Relaxed structures from a DFT study of the reaction Cl* + H* → HCl(g) (recombinative desorption) at the two atoms of one dimer (Si-Cl and Si-H) on otherwise clean Si(001)-2×1, with one Ga atom in the nearest like top site that isn't bonded to the site

They can include metastable forms and reference structures, such as a clean host or a free molecule. Learned potentials proposed many of the starting structures, and made any amorphous part.

A slab (ClGaH33Si111, net moment 1 μB), relaxed in r2SCAN+rVV10 with the first 64 atoms held:
146
Lattice="15.3748 0 0 0 15.3748 0 0 0 22.5" pbc="T T F"
H 1.922 0.789 6
H 5.766 0.789 6
H 9.609 0.789 6
H 13.453 0.789 6
H 1.922 3.055 6
H 5.766 3.055 6
H 9.609 3.055 6
H 13.453 3.055 6
H 1.922 4.633 6
H 5.766 4.633 6
H 9.609 4.633 6
H 13.453 4.633 6
H 1.922 6.899 6
H 5.766 6.899 6
H 9.609 6.899 6
H 13.453 6.899 6
H 1.922 8.476 6
H 5.766 8.476 6
H 9.609 8.476 6
H 13.453 8.476 6
H 1.922 10.742 6
H 5.766 10.742 6
H 9.609 10.742 6
H 13.453 10.742 6
H 1.922 12.32 6
H 5.766 12.32 6
H 9.609 12.32 6
H 13.453 12.32 6
H 1.922 14.586 6
H 5.766 14.586 6
H 9.609 14.586 6
H 13.453 14.586 6
Si 1.922 1.922 6.968
Si 5.766 1.922 6.968
Si 9.609 1.922 6.968
Si 13.453 1.922 6.968
Si 1.922 5.766 6.968
Si 5.766 5.766 6.968
Si 9.609 5.766 6.968
Si 13.453 5.766 6.968
Si 1.922 9.609 6.968
Si 5.766 9.609 6.968
Si 9.609 9.609 6.968
Si 13.453 9.609 6.968
Si 1.922 13.453 6.968
Si 5.766 13.453 6.968
Si 9.609 13.453 6.968
Si 13.453 13.453 6.968
Si 0 1.922 8.327
Si 3.844 1.922 8.327
Si 7.687 1.922 8.327
Si 11.531 1.922 8.327
Si 0 5.766 8.327
Si 3.844 5.766 8.327
Si 7.687 5.766 8.327
Si 11.531 5.766 8.327
Si 0 9.609 8.327
Si 3.844 9.609 8.327
Si 7.687 9.609 8.327
Si 11.531 9.609 8.327
Si 0 13.453 8.327
Si 3.844 13.453 8.327
Si 7.687 13.453 8.327
Si 11.531 13.453 8.327
Si 3.859 -0.001 9.682
Si 7.632 0.003 9.687
Si 11.544 0.001 9.689
Si 15.313 0 9.677
Si 3.905 3.845 9.677
Si 7.682 3.836 9.702
Si 11.577 3.841 9.702
Si 15.357 3.846 9.681
Si 3.86 7.689 9.684
Si 7.636 7.686 9.685
Si 11.559 7.688 9.68
Si 15.316 7.69 9.678
Si 3.893 11.531 9.67
Si 7.665 11.531 9.681
Si 11.588 11.531 9.685
Si 15.356 11.53 9.679
Si 1.891 0.001 10.937
Si 1.952 3.848 10.936
Si 1.892 7.687 10.941
Si 9.598 7.658 10.938
Si 1.947 11.53 10.937
Si 9.627 11.508 10.946
Si 9.581 0.014 10.964
Si 9.634 3.833 11.008
Si 5.737 0.004 11.134
Si 13.43 0.007 11.133
Si 5.787 3.85 11.133
Si 13.485 3.861 11.136
Si 5.741 7.685 11.131
Si 13.437 7.692 11.135
Si 5.776 11.527 11.115
Si 13.483 11.525 11.133
Si 1.921 1.925 12.259
Si 1.923 5.766 12.27
Si 9.63 5.773 12.308
Si 1.923 9.611 12.266
Si 9.651 9.58 12.255
Si 9.623 13.448 12.257
Si 1.918 13.453 12.26
Si 9.603 1.885 12.369
Si 5.74 1.925 12.536
Si 13.475 1.933 12.532
Si 5.765 5.772 12.541
Si 13.447 5.782 12.547
Si 5.744 9.616 12.526
Si 13.453 9.612 12.549
Si 5.725 13.442 12.521
Si 13.476 13.451 12.525
Si 7.788 9.577 13.739
Si 0.114 1.824 13.793
Si 7.718 1.935 13.835
Si 3.726 2.04 13.798
Si 3.742 5.658 13.798
Si 11.437 5.719 13.818
Si 7.778 5.81 13.791
Si 0.101 5.878 13.796
Si 0.106 9.503 13.799
Si 3.734 9.721 13.804
Si 11.421 9.664 13.796
Si 3.722 13.341 13.804
Si 11.453 13.361 13.766
Si 7.752 13.451 13.758
Si 0.111 13.56 13.8
Si 11.514 2.134 13.863
Si 2.849 0.007 14.527
Si 10.744 0.065 14.524
Si 0.99 3.855 14.535
Si 2.859 7.686 14.535
Si 0.991 11.529 14.537
Si 8.764 11.52 14.531
Ga 8.78 3.872 14.775
Si 8.447 15.37 14.857
Si 8.469 7.704 14.969
Si 10.876 7.698 14.982
Si 10.974 11.533 15.226
Si 0.627 0.006 15.252
Si 3.216 3.85 15.264
Si 0.635 7.689 15.254
Si 3.216 11.531 15.271
Si 11.137 3.922 15.352
H 11.337 7.719 16.401
Cl 7.679 7.76 16.895

A slab (ClGaH33Si111, net moment 1 μB), relaxed in r2SCAN+rVV10 with the first 64 atoms held:
146
Lattice="15.3748 0 0 0 15.3748 0 0 0 22.5" pbc="T T F"
H 1.922 0.789 6
H 5.766 0.789 6
H 9.609 0.789 6
H 13.453 0.789 6
H 1.922 3.055 6
H 5.766 3.055 6
H 9.609 3.055 6
H 13.453 3.055 6
H 1.922 4.633 6
H 5.766 4.633 6
H 9.609 4.633 6
H 13.453 4.633 6
H 1.922 6.899 6
H 5.766 6.899 6
H 9.609 6.899 6
H 13.453 6.899 6
H 1.922 8.476 6
H 5.766 8.476 6
H 9.609 8.476 6
H 13.453 8.476 6
H 1.922 10.742 6
H 5.766 10.742 6
H 9.609 10.742 6
H 13.453 10.742 6
H 1.922 12.32 6
H 5.766 12.32 6
H 9.609 12.32 6
H 13.453 12.32 6
H 1.922 14.586 6
H 5.766 14.586 6
H 9.609 14.586 6
H 13.453 14.586 6
Si 1.922 1.922 6.968
Si 5.766 1.922 6.968
Si 9.609 1.922 6.968
Si 13.453 1.922 6.968
Si 1.922 5.766 6.968
Si 5.766 5.766 6.968
Si 9.609 5.766 6.968
Si 13.453 5.766 6.968
Si 1.922 9.609 6.968
Si 5.766 9.609 6.968
Si 9.609 9.609 6.968
Si 13.453 9.609 6.968
Si 1.922 13.453 6.968
Si 5.766 13.453 6.968
Si 9.609 13.453 6.968
Si 13.453 13.453 6.968
Si 0 1.922 8.327
Si 3.844 1.922 8.327
Si 7.687 1.922 8.327
Si 11.531 1.922 8.327
Si 0 5.766 8.327
Si 3.844 5.766 8.327
Si 7.687 5.766 8.327
Si 11.531 5.766 8.327
Si 0 9.609 8.327
Si 3.844 9.609 8.327
Si 7.687 9.609 8.327
Si 11.531 9.609 8.327
Si 0 13.453 8.327
Si 3.844 13.453 8.327
Si 7.687 13.453 8.327
Si 11.531 13.453 8.327
Si 7.677 0 9.691
Si 11.584 0.003 9.691
Si 3.868 3.843 9.686
Si 7.644 3.845 9.695
Si 11.549 3.844 9.692
Si 15.317 3.843 9.677
Si 3.897 7.692 9.672
Si 7.663 7.686 9.682
Si 11.582 7.685 9.685
Si 15.358 7.69 9.68
Si 3.864 11.531 9.686
Si 7.628 11.53 9.687
Si 11.546 11.533 9.686
Si 15.317 11.533 9.677
Si 3.899 15.368 9.672
Si 15.356 15.372 9.682
Si 1.895 3.843 10.937
Si 1.95 7.69 10.938
Si 9.624 7.675 10.949
Si 1.893 11.53 10.939
Si 1.95 15.372 10.936
Si 9.637 0.019 10.976
Si 9.595 3.854 10.98
Si 9.583 11.53 10.953
Si 5.749 3.842 11.141
Si 13.437 3.839 11.134
Si 5.774 7.702 11.121
Si 13.48 7.692 11.128
Si 5.739 11.527 11.145
Si 13.432 11.54 11.129
Si 5.78 15.353 11.119
Si 13.481 15.372 11.138
Si 1.921 1.919 12.261
Si 9.638 1.944 12.327
Si 1.922 5.766 12.261
Si 9.607 5.772 12.309
Si 1.925 9.61 12.268
Si 9.581 9.598 12.26
Si 1.923 13.452 12.265
Si 9.609 13.454 12.291
Si 5.734 1.889 12.512
Si 13.463 1.913 12.542
Si 5.738 5.788 12.518
Si 13.474 5.773 12.525
Si 13.472 9.62 12.525
Si 13.457 13.45 12.55
Si 5.77 9.609 12.554
Si 5.765 13.448 12.554
Si 11.435 9.583 13.747
Si 3.731 1.804 13.795
Si 7.724 1.852 13.789
Si 11.466 1.86 13.825
Si 0.11 2.026 13.794
Si 0.111 5.658 13.793
Si 7.734 5.838 13.778
Si 11.465 5.772 13.781
Si 3.732 5.881 13.795
Si 3.74 9.501 13.804
Si 0.109 9.72 13.802
Si 7.809 9.685 13.795
Si 0.109 13.345 13.803
Si 7.783 13.307 13.832
Si 3.735 13.558 13.803
Si 11.438 13.56 13.822
Si 0.994 -0.001 14.535
Si 2.863 3.843 14.523
Si 0.991 7.688 14.53
Si 2.852 11.528 14.538
Si 10.493 11.562 14.544
Si 8.735 15.291 14.526
Ga 8.604 3.846 14.721
Si 10.988 3.831 15
Si 8.396 7.739 14.962
Si 10.805 7.689 14.995
Si 0.639 3.842 15.248
Si 10.949 0.012 15.25
Si 3.211 7.689 15.262
Si 0.628 11.532 15.264
Si 8.281 11.494 15.264
Si 3.217 15.371 15.264
H 11.317 7.732 16.394
Cl 7.659 7.715 16.908

A slab (ClGaH33Si111, net moment 1 μB), relaxed in r2SCAN+rVV10 with the first 64 atoms held:
146
Lattice="15.3748 0 0 0 15.3748 0 0 0 25" pbc="T T F"
H 1.922 0.789 6
H 5.766 0.789 6
H 9.609 0.789 6
H 13.453 0.789 6
H 1.922 3.055 6
H 5.766 3.055 6
H 9.609 3.055 6
H 13.453 3.055 6
H 1.922 4.633 6
H 5.766 4.633 6
H 9.609 4.633 6
H 13.453 4.633 6
H 1.922 6.899 6
H 5.766 6.899 6
H 9.609 6.899 6
H 13.453 6.899 6
H 1.922 8.476 6
H 5.766 8.476 6
H 9.609 8.476 6
H 13.453 8.476 6
H 1.922 10.742 6
H 5.766 10.742 6
H 9.609 10.742 6
H 13.453 10.742 6
H 1.922 12.32 6
H 5.766 12.32 6
H 9.609 12.32 6
H 13.453 12.32 6
H 1.922 14.586 6
H 5.766 14.586 6
H 9.609 14.586 6
H 13.453 14.586 6
Si 1.922 1.922 6.968
Si 5.766 1.922 6.968
Si 9.609 1.922 6.968
Si 13.453 1.922 6.968
Si 1.922 5.766 6.968
Si 5.766 5.766 6.968
Si 9.609 5.766 6.968
Si 13.453 5.766 6.968
Si 1.922 9.609 6.968
Si 5.766 9.609 6.968
Si 9.609 9.609 6.968
Si 13.453 9.609 6.968
Si 1.922 13.453 6.968
Si 5.766 13.453 6.968
Si 9.609 13.453 6.968
Si 13.453 13.453 6.968
Si 0 1.922 8.327
Si 3.844 1.922 8.327
Si 7.687 1.922 8.327
Si 11.531 1.922 8.327
Si 0 5.766 8.327
Si 3.844 5.766 8.327
Si 7.687 5.766 8.327
Si 11.531 5.766 8.327
Si 0 9.609 8.327
Si 3.844 9.609 8.327
Si 7.687 9.609 8.327
Si 11.531 9.609 8.327
Si 0 13.453 8.327
Si 3.844 13.453 8.327
Si 7.687 13.453 8.327
Si 11.531 13.453 8.327
Si 7.677 0.001 9.691
Si 11.584 0.003 9.691
Si 3.868 3.843 9.686
Si 7.644 3.845 9.694
Si 11.549 3.844 9.691
Si 15.317 3.843 9.677
Si 3.897 7.692 9.672
Si 7.663 7.686 9.682
Si 11.582 7.685 9.685
Si 15.358 7.69 9.68
Si 3.864 11.531 9.686
Si 7.628 11.53 9.687
Si 11.546 11.533 9.685
Si 15.317 11.533 9.677
Si 3.899 15.368 9.672
Si 15.356 15.372 9.682
Si 1.895 3.843 10.937
Si 1.95 7.69 10.938
Si 9.625 7.675 10.949
Si 1.893 11.53 10.939
Si 1.95 15.372 10.936
Si 9.637 0.018 10.977
Si 9.595 3.854 10.978
Si 9.583 11.529 10.952
Si 5.749 3.842 11.141
Si 13.437 3.839 11.134
Si 5.774 7.703 11.121
Si 13.48 7.692 11.128
Si 5.739 11.527 11.145
Si 13.432 11.54 11.128
Si 5.781 15.353 11.119
Si 13.481 15.372 11.137
Si 1.921 1.919 12.261
Si 9.637 1.944 12.327
Si 1.922 5.765 12.262
Si 9.607 5.771 12.308
Si 1.925 9.61 12.268
Si 9.581 9.598 12.26
Si 1.923 13.452 12.265
Si 9.609 13.452 12.29
Si 5.734 1.89 12.513
Si 13.463 1.913 12.542
Si 5.738 5.787 12.519
Si 13.474 5.773 12.525
Si 13.472 9.62 12.525
Si 13.457 13.45 12.55
Si 5.77 9.609 12.554
Si 5.766 13.449 12.554
Si 11.435 9.584 13.747
Si 3.731 1.805 13.795
Si 7.723 1.853 13.791
Si 11.465 1.862 13.825
Si 0.11 2.026 13.794
Si 0.11 5.657 13.793
Si 7.735 5.838 13.778
Si 11.465 5.772 13.781
Si 3.732 5.881 13.796
Si 3.741 9.502 13.803
Si 0.109 9.72 13.801
Si 7.809 9.686 13.795
Si 0.109 13.344 13.802
Si 7.784 13.308 13.831
Si 3.736 13.558 13.803
Si 11.438 13.56 13.822
Si 0.993 -0.001 14.535
Si 2.863 3.844 14.525
Si 0.99 7.688 14.529
Si 2.852 11.528 14.538
Si 10.494 11.563 14.545
Si 8.736 15.292 14.525
Ga 8.607 3.847 14.722
Si 10.991 3.832 15.002
Si 8.396 7.739 14.961
Si 10.805 7.69 14.994
Si 0.638 3.842 15.249
Si 10.949 0.013 15.251
Si 3.211 7.689 15.262
Si 0.627 11.532 15.265
Si 8.281 11.495 15.266
Si 3.217 15.372 15.264
H 11.317 7.731 16.393
Cl 7.659 7.714 16.907

A slab (GaH32Si111, net moment 1 μB), relaxed in r2SCAN+rVV10 with the first 64 atoms held:
144
Lattice="15.3748 0 0 0 15.3748 0 0 0 25" pbc="T T F"
H 1.922 0.789 6
H 5.766 0.789 6
H 9.609 0.789 6
H 13.453 0.789 6
H 1.922 3.055 6
H 5.766 3.055 6
H 9.609 3.055 6
H 13.453 3.055 6
H 1.922 4.633 6
H 5.766 4.633 6
H 9.609 4.633 6
H 13.453 4.633 6
H 1.922 6.899 6
H 5.766 6.899 6
H 9.609 6.899 6
H 13.453 6.899 6
H 1.922 8.476 6
H 5.766 8.476 6
H 9.609 8.476 6
H 13.453 8.476 6
H 1.922 10.742 6
H 5.766 10.742 6
H 9.609 10.742 6
H 13.453 10.742 6
H 1.922 12.32 6
H 5.766 12.32 6
H 9.609 12.32 6
H 13.453 12.32 6
H 1.922 14.586 6
H 5.766 14.586 6
H 9.609 14.586 6
H 13.453 14.586 6
Si 1.922 1.922 6.968
Si 5.766 1.922 6.968
Si 9.609 1.922 6.968
Si 13.453 1.922 6.968
Si 1.922 5.766 6.968
Si 5.766 5.766 6.968
Si 9.609 5.766 6.968
Si 13.453 5.766 6.968
Si 1.922 9.609 6.968
Si 5.766 9.609 6.968
Si 9.609 9.609 6.968
Si 13.453 9.609 6.968
Si 1.922 13.453 6.968
Si 5.766 13.453 6.968
Si 9.609 13.453 6.968
Si 13.453 13.453 6.968
Si 0 1.922 8.327
Si 3.844 1.922 8.327
Si 7.687 1.922 8.327
Si 11.531 1.922 8.327
Si 0 5.766 8.327
Si 3.844 5.766 8.327
Si 7.687 5.766 8.327
Si 11.531 5.766 8.327
Si 0 9.609 8.327
Si 3.844 9.609 8.327
Si 7.687 9.609 8.327
Si 11.531 9.609 8.327
Si 0 13.453 8.327
Si 3.844 13.453 8.327
Si 7.687 13.453 8.327
Si 11.531 13.453 8.327
Si 7.63 0.002 9.687
Si 11.544 0.001 9.688
Si 3.914 3.844 9.687
Si 7.671 3.844 9.692
Si 11.58 3.844 9.692
Si 15.358 3.844 9.683
Si 3.857 7.691 9.678
Si 7.63 7.685 9.687
Si 11.543 7.686 9.688
Si 15.315 7.691 9.675
Si 3.908 11.531 9.68
Si 7.671 11.531 9.684
Si 11.599 11.531 9.679
Si 15.36 11.531 9.686
Si 3.857 15.371 9.678
Si 15.315 15.372 9.675
Si 1.954 3.845 10.937
Si 1.891 7.69 10.936
Si 1.955 11.532 10.94
Si 9.644 11.531 10.933
Si 1.891 15.373 10.936
Si 9.583 0.014 10.962
Si 9.629 3.843 10.972
Si 9.583 7.673 10.962
Si 13.478 3.844 11.135
Si 5.728 7.694 11.128
Si 13.432 7.699 11.126
Si 5.792 11.531 11.138
Si 13.483 11.531 11.141
Si 5.728 15.368 11.128
Si 13.432 15.363 11.126
Si 5.798 3.843 11.156
Si 1.92 1.921 12.26
Si 9.567 1.929 12.316
Si 1.921 5.769 12.262
Si 9.567 5.757 12.316
Si 1.922 9.61 12.266
Si 9.613 9.613 12.265
Si 9.612 13.448 12.266
Si 1.922 13.455 12.267
Si 5.758 1.896 12.543
Si 13.477 1.907 12.524
Si 5.759 5.791 12.542
Si 13.477 5.781 12.524
Si 5.762 9.611 12.544
Si 13.455 9.61 12.549
Si 5.762 13.451 12.544
Si 13.455 13.452 12.548
Si 0.112 1.806 13.798
Si 7.744 1.758 13.83
Si 3.734 2.022 13.791
Si 11.47 1.966 13.787
Si 3.735 5.664 13.792
Si 11.469 5.723 13.787
Si 0.111 5.879 13.799
Si 7.744 5.928 13.831
Si 0.107 9.501 13.802
Si 7.792 9.525 13.794
Si 3.737 9.716 13.802
Si 11.428 9.725 13.804
Si 3.738 13.346 13.804
Si 11.428 13.338 13.803
Si 7.792 13.536 13.794
Si 0.107 13.56 13.803
Si 0.988 3.843 14.525
Si 2.848 7.688 14.535
Si 10.508 7.716 14.535
Si 0.992 11.53 14.535
Si 8.687 11.53 14.523
Si 10.51 15.348 14.534
Si 2.846 15.373 14.535
Ga 8.42 3.843 14.702
Si 10.837 3.844 15.026
Si 3.212 3.843 15.243
Si 0.624 7.689 15.266
Si 8.293 7.735 15.264
Si 3.215 11.53 15.26
Si 10.909 11.532 15.271
Si 8.295 15.326 15.264
Si 0.623 15.371 15.267
